Relaxed structures: amorphous SiO2/HfO2 with an oxide layer of 50% Bi and 50% Ce

Each slab has the added oxide between SiO2 below and HfO2 above. Learned potentials melted, quenched and relaxed it. DFT then relaxed only its middle, for up to 12 steps.

A slab (Bi4Ce4Hf24O110Si24), relaxed in r2SCAN:
166
Lattice="10.5 0 0 0 10.5 0 0 0 30" pbc="T T F"
O 8.124 0.929 5.379
O 7.974 6.078 5.523
O 9.106 3.44 5.58
O 7.489 8.835 5.596
O 5.513 0.102 5.692
O 0.269 1.223 5.651
Si 9.298 1.867 6.017
Si 7.098 10.354 6.041
O 2.879 0.58 6.191
O 4.642 2.486 6.284
Si 8.251 4.642 6.302
O 5.643 7.14 6.316
Si 7.268 7.373 6.277
O 6.774 4.021 6.502
O 4.247 4.987 6.539
O 1.047 9.253 6.456
Si 1.318 0.357 6.572
Si 4.408 0.924 6.576
O 2.831 7.26 6.635
Si 5.257 3.793 6.971
Si 4.265 6.544 6.959
Si 1.547 7.996 7.362
O 9.171 1.807 7.638
O 0.276 7.023 7.645
O 7.22 0.104 7.653
O 9.016 5.047 7.691
O 8.074 7.434 7.71
O 1.049 0.831 8.109
O 4.71 0.629 8.166
Si 9.333 6.546 8.265
O 5.75 8.758 8.469
O 5.366 3.629 8.583
O 4.401 6.579 8.581
Si 6.03 10.327 8.707
Si 10.263 1.562 8.79
O 2.059 8.61 8.77
O 2.837 3.448 9.143
O 0.262 3.02 9.318
Si 5.269 7.574 9.492
Si 4.336 3.475 9.815
O 9.197 6.639 9.86
O 9.735 0.759 10.077
O 6.48 6.727 10.115
O 6.37 0.167 10.244
Si 1.555 3.439 10.158
Si 2.582 8.584 10.297
O 4.627 2.033 10.541
O 4.18 8.251 10.517
O 7.159 2.657 10.833
O 1.311 4.848 10.913
Si 7.913 6.549 10.893
O 2.376 10.087 10.862
Si 6.056 1.514 11.073
O 4.445 4.507 11.086
O 1.733 7.481 11.104
O 1.987 2.311 11.283
O 7.994 5.039 11.499
Si 9.612 1.07 11.688
Si 2.031 0.783 11.897
O 9.509 2.713 11.878
Si 8.089 3.5 11.87
Si 1.133 6.172 11.867
O 7.854 7.758 11.93
O 8.478 0.184 12.345
O 0.508 0.591 12.404
O 10.242 6.479 12.522
O 5.877 1.321 12.688
Bi 9.423 8.655 12.915
Bi 3.713 3.908 12.993
O 3.077 0.727 13.118
O 2.202 5.805 13.109
O 7.497 3.277 13.385
Bi 4.505 9.752 13.635
O 3.167 8.149 13.948
Si 6.429 2.191 13.983
O 4.428 5.63 14.165
Si 3.096 6.595 14.271
O 5.19 3.089 14.537
O 8.265 8.529 14.641
O 6.989 1.24 15.136
O 4.456 10.445 15.605
O 9.613 5.883 15.759
O 2.568 6.303 15.776
Bi 8.474 3.996 16.026
O 6.931 5.649 16.269
Ce 8.202 7.589 16.422
Ce 4.991 4.674 16.496
Ce 5.847 0.619 16.935
Ce 0.837 5.912 17.034
O 3.344 3.702 17.119
O 6.603 3.144 17.163
O 10.266 7.928 17.24
O 6.707 9.141 17.227
O 10.225 3.838 17.252
O 8.232 7.313 18.809
O 4.956 2.061 18.861
O 8.48 2.096 18.947
O 5.041 4.663 18.924
O 1.684 7.261 18.856
O 4.884 9.95 18.943
O 1.455 2.17 18.978
O 8.407 4.617 19.033
O 1.442 4.704 18.973
O 4.908 7.41 18.956
O 1.493 9.794 19.046
O 8.542 9.812 19.067
Hf 3.184 3.289 19.186
Hf 10.246 8.622 19.183
Hf 6.76 3.298 19.278
Hf 10.193 3.297 19.275
Hf 6.654 8.591 19.302
Hf 3.224 8.552 19.417
Hf 1.448 0.742 20.503
Hf 8.5 0.717 20.513
Hf 4.945 0.766 20.533
Hf 1.492 5.976 20.542
Hf 4.973 5.978 20.507
Hf 8.408 5.987 20.483
O 10.205 7.095 20.511
O 6.703 1.847 20.723
O 3.226 1.859 20.718
O 10.215 1.841 20.767
O 6.685 7.115 20.775
O 3.221 4.58 20.874
O 10.232 4.592 20.943
O 3.22 7.138 20.862
O 6.668 9.834 20.933
O 6.676 4.589 20.958
O 3.247 9.831 20.983
O 10.25 9.832 20.974
O 1.463 0.474 22.633
O 4.963 0.481 22.63
O 8.463 0.481 22.632
O 1.467 5.724 22.637
O 4.964 5.732 22.635
O 8.463 5.733 22.637
O 1.465 3.198 22.828
O 4.964 3.206 22.831
O 8.467 3.207 22.825
O 1.464 8.448 22.818
O 4.965 8.455 22.832
O 8.463 8.455 22.831
Hf 3.214 4.319 23.12
Hf 6.715 4.324 23.116
Hf 10.217 4.322 23.119
Hf 3.213 9.568 23.111
Hf 6.713 9.572 23.117
Hf 10.214 9.57 23.113
Hf 1.463 1.73 24.218
Hf 4.963 1.733 24.216
Hf 8.464 1.737 24.214
Hf 1.464 6.985 24.217
Hf 4.963 6.983 24.221
Hf 8.463 6.987 24.222
O 3.212 0.438 24.584
O 6.711 0.443 24.587
O 10.213 0.44 24.585
O 3.212 2.88 24.648
O 6.716 2.883 24.64
O 10.214 2.882 24.645
O 3.216 5.691 24.591
O 6.712 5.692 24.59
O 10.214 5.693 24.59
O 3.209 8.133 24.643
O 6.714 8.134 24.649
O 10.217 8.135 24.641

A slab (Bi4Ce4Hf24O110Si24), relaxed in r2SCAN:
166
Lattice="10.5 0 0 0 10.5 0 0 0 30" pbc="T T F"
O 4.651 5.591 5.434
O 7.371 4.934 5.462
O 6.246 7.569 5.649
O 1.428 1.684 5.709
O 9.384 2.866 5.704
O 2.756 3.813 5.67
O 9.777 0.232 5.974
Si 6.162 5.963 5.951
O 4.251 1.66 6.136
Si 10.389 1.69 6.278
O 6.855 2.518 6.314
Si 8.045 3.649 6.29
Si 3.29 5.213 6.253
O 2.093 6.323 6.265
O 6.211 10.37 6.275
Si 2.782 2.344 6.358
O 8.3 8.687 6.422
O 0.492 8.458 6.612
Si 6.706 8.83 6.595
Si 5.757 1.38 6.749
Si 9.676 9.382 6.857
Si 1.117 7.121 7.304
O 6.214 5.723 7.557
O 8.59 4.231 7.73
O 3.717 4.89 7.783
O 10.267 6.33 7.789
O 10.495 1.789 7.909
O 2.528 2.356 7.977
O 6.161 8.542 8.092
O 5.701 1.542 8.362
O 9.468 9.701 8.428
O 0.676 4.146 8.594
Si 9.78 4.975 8.556
Si 5.046 5.304 8.588
O 2.06 7.514 8.575
Si 1.121 2.605 8.751
O 5.494 3.979 9.431
O 5.223 6.599 9.614
Si 6.079 8.031 9.622
Si 5.72 2.373 9.755
Si 9.061 9.154 9.884
O 9.333 5.285 10.063
Si 1.424 7.742 10.095
O 7.69 8.219 10.071
O 1.346 2.175 10.274
O 10.409 8.322 10.26
O 7.158 2.067 10.483
O 5.191 8.956 10.638
O 4.548 1.945 10.762
O 1.234 6.277 10.822
O 2.482 8.714 10.783
O 8.861 10.476 10.785
Bi 2.945 3.208 11.289
Si 10.333 5.611 11.306
Si 8 1.138 11.527
Si 3.87 8.798 11.618
O 0.2 4.225 12.087
O 9.011 2.124 12.348
O 9.456 6.502 12.319
O 4.019 7.467 12.483
O 7.062 0.357 12.593
O 3.693 10.101 12.573
O 6.821 6.412 12.782
O 2.873 2.12 13.126
Si 9.749 3.338 13.115
O 3.199 4.776 13.218
Si 8.268 5.974 13.312
O 8.523 4.372 13.58
Ce 7.563 8.959 13.61
O 9.667 9.434 13.557
Si 3.072 0.605 13.67
Ce 4.789 6.129 13.946
O 1.593 0.163 14.243
O 0.187 2.953 14.343
Bi 6.178 2.323 14.559
O 8.457 6.895 14.647
O 5.624 8.274 14.653
Si 0.306 9.697 14.657
O 5.553 4.26 14.802
O 4.147 0.686 14.932
Ce 2.079 4.11 14.869
O 1.064 8.371 15.178
O 7.304 10.173 15.346
O 3.129 6.004 15.551
O 0.65 5.411 15.899
O 10.056 10.481 15.916
Ce 5.127 9.532 16.225
O 7.159 2.09 16.359
Bi 8.799 5.755 16.522
Hf 1.668 7.052 16.47
O 2.741 2.985 16.779
Hf 8.28 0.531 16.97
Bi 1.337 1.153 16.989
O 3.447 8.354 16.987
O 7.03 6.788 17.241
O 9.999 7.396 17.276
O 9.992 2.115 17.512
O 6.967 9.381 17.716
Si 6.936 7.895 18.396
O 4.556 10.254 18.406
O 4.571 5.069 18.533
O 1.713 7.309 18.596
O 9.266 10.132 18.581
Hf 3.35 3.557 18.686
O 9.013 4.734 18.709
O 1.52 4.608 18.819
O 1.506 9.811 18.754
Hf 10.329 8.413 18.953
Hf 3.359 8.657 19.029
O 1.774 2.044 19.1
Hf 10.433 3.341 19.12
O 7.191 1.307 19.153
O 5.509 7.705 19.229
O 8.204 7.649 19.432
O 4.486 2.325 19.724
Hf 5.363 0.643 20.004
Hf 4.979 5.899 20.249
Hf 8.557 0.45 20.302
Hf 8.701 5.838 20.345
Hf 1.669 5.983 20.324
Hf 1.42 0.555 20.398
O 10.107 1.822 20.414
O 10.427 7.067 20.447
O 3.338 7.206 20.495
O 6.831 5.131 20.728
O 3.305 10.076 20.698
O 3.305 4.632 20.779
O 10.366 9.762 20.827
O 10.37 4.577 20.86
O 6.865 9.945 20.881
O 1.596 0.596 22.468
O 5.091 0.594 22.462
O 8.6 0.597 22.46
O 1.597 5.844 22.464
O 5.094 5.845 22.464
O 8.597 5.848 22.462
O 1.595 3.322 22.658
O 5.092 3.324 22.653
O 8.593 3.325 22.655
O 1.597 8.571 22.656
O 5.093 8.573 22.66
O 8.596 8.577 22.656
Hf 3.343 4.443 22.949
Hf 6.843 4.442 22.947
Hf 10.344 4.442 22.948
Hf 6.844 9.691 22.947
Hf 10.348 9.693 22.949
Hf 3.344 9.692 22.953
Hf 1.594 1.858 24.049
Hf 5.092 1.857 24.043
Hf 8.594 1.856 24.042
Hf 1.595 7.107 24.047
Hf 5.094 7.106 24.048
Hf 8.595 7.109 24.044
O 3.345 0.569 24.422
O 6.845 0.567 24.413
O 10.345 0.568 24.419
O 3.344 5.817 24.419
O 6.846 5.818 24.416
O 10.345 5.819 24.416
O 3.344 3.01 24.475
O 6.841 3.007 24.469
O 10.342 3.008 24.473
O 3.343 8.259 24.48
O 6.845 8.258 24.473
O 10.345 8.26 24.474

A slab (Bi4Ce4Hf24O110Si24), relaxed in r2SCAN:
166
Lattice="10.5 0 0 0 10.5 0 0 0 30" pbc="T T F"
O 0.847 8.879 5.381
O 0.932 1.259 5.597
O 0.265 6.257 5.708
O 2.784 7.264 5.724
Si 1.23 7.497 6.152
Si 0.783 10.255 6.232
O 1.045 3.868 6.302
O 5.348 8.243 6.334
O 8.918 4.305 6.37
O 4.71 5.647 6.461
Si 10.377 4.962 6.615
Si 4.135 7.156 6.58
Si 1.398 2.364 6.726
O 9.794 10.191 6.829
O 8.168 1.87 6.952
O 2.973 2.084 7.028
O 4.761 0.127 7.118
O 6.418 3.913 7.149
Si 7.937 3.423 7.325
O 7.31 9.97 7.333
O 2.071 10.156 7.251
Si 5.804 9.42 7.402
Si 8.584 0.428 7.576
Si 3.33 0.616 7.657
Si 5.347 4.935 7.777
O 1.03 7.616 7.781
O 0.608 2.029 8.107
O 3.703 7.353 8.139
O 10.328 5.417 8.177
O 4.253 4.157 8.686
O 5.888 6.121 8.799
O 8.192 3.64 8.899
Si 0.256 6.779 8.946
O 5.713 8.797 8.905
O 9.165 0.664 9.098
Si 4.938 7.411 9.196
O 3.46 0.611 9.265
Si 10.398 1.676 9.51
O 9.551 7.594 9.62
O 1.377 6.531 10.085
O 9.94 2.933 10.431
Si 4.273 3.889 10.353
O 1.019 1.058 10.457
Si 8.391 3.46 10.495
O 4.111 7.149 10.596
Si 4.057 0.727 10.744
O 8.142 9.415 10.833
O 4.184 2.345 10.886
O 2.968 4.711 10.87
Si 2.721 6.317 11.015
Si 9.468 8.49 11.001
O 5.479 10.459 10.967
O 7.465 2.251 11.1
O 5.535 4.553 11.107
O 0.402 9.251 11.23
O 8.326 4.761 11.468
Si 1.304 0.036 11.65
Si 6.728 9.625 11.652
O 2.939 10.489 11.709
Bi 10.315 5.625 12.207
O 9.356 7.467 12.247
O 6.383 8.216 12.307
O 2.211 6.657 12.485
Si 7.525 1.744 12.652
Ce 6.236 5.74 12.779
O 7.165 0.153 12.868
O 0.811 0.512 13.13
O 9.073 1.918 13.07
O 6.551 2.6 13.569
Si 10.43 1.655 13.879
O 0.753 3.061 13.858
O 7.613 6.371 14.148
O 4.947 7.159 14.151
O 10.273 5.527 14.351
O 5.485 4.712 14.754
O 2.308 4.874 14.804
Bi 2.864 6.935 14.815
Ce 6.75 8.419 14.781
Si 0.804 4.353 14.876
O 10.119 1.239 15.404
Hf 6.24 2.823 15.526
O 8.089 3.896 15.78
O 8.937 8.009 15.9
O 4.684 1.692 16.059
O 6.098 9.705 16.101
Si 5.311 5.538 16.188
Bi 0.323 9.166 16.233
O 0.195 3.935 16.317
Ce 8.781 5.923 16.343
O 7.461 1.426 16.532
Bi 2.752 2.212 16.535
O 3.878 6.164 16.493
O 6.445 6.707 16.554
Hf 9.224 2.521 16.801
O 1.283 7.385 16.805
O 1.965 0.277 17.043
O 5.658 4.154 17.048
Hf 6.513 0.196 17.939
O 7.654 8.949 18.23
O 9.934 5.927 18.34
O 10.327 1.94 18.423
O 8.17 3.156 18.413
O 0.232 9.302 18.431
O 7.545 5.664 18.568
O 5.14 9.205 18.59
O 2.689 2.245 18.683
O 5.573 2.007 18.779
Hf 1.117 6.924 18.784
Hf 6.391 7.392 18.837
Hf 1.226 0.62 18.934
O 5.093 5.769 18.856
Hf 6.328 4.004 19.032
O 2.139 5.313 19.22
O 7.878 0.637 19.523
O 2.693 7.73 19.847
Ce 8.965 9.232 20.001
Hf 4.08 1.952 20.137
Hf 9.043 2.362 20.118
O 2.695 0.262 20.235
Hf 8.953 5.599 20.156
Hf 3.706 5.851 20.213
Hf 4.005 9.208 20.239
O 7.76 7.397 20.339
O 10.409 7.279 20.538
O 10.367 0.558 20.613
O 4.746 3.895 20.552
O 7.612 3.963 20.633
O 10.227 3.966 20.633
O 5.185 0.367 20.744
O 5.139 7.492 20.671
O 3.92 2.188 22.311
O 9.167 2.186 22.307
O 3.915 5.68 22.313
O 9.164 5.68 22.314
O 3.918 9.179 22.314
O 9.166 9.177 22.312
O 1.192 2.182 22.507
O 6.444 2.181 22.503
O 1.19 5.681 22.516
O 6.441 5.68 22.51
O 1.192 9.179 22.51
O 6.442 9.18 22.507
Hf 0.08 0.431 22.794
Hf 5.33 0.431 22.796
Hf 0.077 3.931 22.8
Hf 5.326 3.93 22.795
Hf 0.077 7.43 22.803
Hf 5.327 7.428 22.797
Hf 2.664 2.181 23.895
Hf 7.914 2.181 23.891
Hf 2.663 5.679 23.899
Hf 7.912 5.679 23.898
Hf 2.663 9.179 23.898
Hf 7.912 9.179 23.895
O 1.517 0.432 24.321
O 3.958 0.433 24.266
O 6.767 0.432 24.32
O 9.206 0.433 24.261
O 1.515 3.929 24.326
O 3.955 3.93 24.269
O 6.765 3.929 24.32
O 9.206 3.929 24.271
O 1.514 7.433 24.33
O 3.954 7.43 24.268
O 6.764 7.431 24.323
O 9.204 7.431 24.273
